Relaxed crystal structures

NaPS3 (Cc), relaxed in r2SCAN:
{"group": "Cc", "cell": {"a": 6.318, "b": 13.889, "c": 5.695, "beta": 101.01}, "sites": [["Na", "4a", 0.604, 0.8755, 0.374], ["P", "4a", 0.024, 0.9242, -0.0429], ["S", "4a", 1.1454, 0.9444, 0.6346], ["S", "4a", 0.191, 0.8115, 0.0998], ["S", "4a", 0.706, 0.9165, -0.0965]]}

NaPS3 (C2221), relaxed in r2SCAN:
{"group": "C222_1", "cell": {"a": 8.024, "b": 11.45, "c": 5.231}, "sites": [["Na", "4b", 0, 0.6962, 0.25], ["P", "4a", 0.1523, 0, 0], ["S", "4b", 0, 0.0999, 0.25], ["S", "8c", 0.2739, 0.871, 0.169]]}

NaPS3 (P21), relaxed in r2SCAN:
{"group": "P2_1", "cell": {"a": 7.736, "b": 5.31, "c": 6.601, "beta": 117.85}, "sites": [["Na", "2a", 0.3472, 0.327, 0.7308], ["P", "2a", 0.1693, -0.0123, 0.0495], ["S", "2a", -0.0491, 0.2295, 0.8041], ["S", "2a", 0.3661, 0.1685, 0.3193], ["S", "2a", 0.2632, 0.8314, 0.8447]]}

NaPS3 (Cc), relaxed in r2SCAN:
{"group": "Cc", "cell": {"a": 6.474, "b": 13.828, "c": 5.668, "beta": 106.18}, "sites": [["Na", "4a", 0.575, 0.8818, 0.346], ["P", "4a", 0.0059, 0.9228, 0.0059], ["S", "4a", 0.1148, 0.9404, 0.3968], ["S", "4a", 0.1969, 0.8169, 0.9665], ["S", "4a", 0.6902, 0.9092, 0.882]]}

NaPSeS2 (P21), relaxed in r2SCAN:
{"group": "P2_1", "cell": {"a": 7.879, "b": 5.505, "c": 6.486, "beta": 115.95}, "sites": [["Na", "2a", 0.3525, 0.327, 0.742], ["P", "2a", 0.179, -0.0215, 0.0571], ["Se", "2a", -0.0447, 0.2181, 0.7838], ["S", "2a", 0.3652, 0.1569, 0.3239], ["S", "2a", 0.2802, 0.825, 0.855]]}

NaPS3 (P21), relaxed in HSE06:
{"group": "P2_1", "cell": {"a": 7.846, "b": 5.259, "c": 6.71, "beta": 116.89}, "sites": [["Na", "2a", 0.3641, 0.327, 0.7371], ["P", "2a", 0.1663, -0.0015, 0.0475], ["S", "2a", -0.0443, 0.2414, 0.8105], ["S", "2a", 0.3595, 0.1749, 0.3123], ["S", "2a", 0.2613, 0.8409, 0.8473]]}
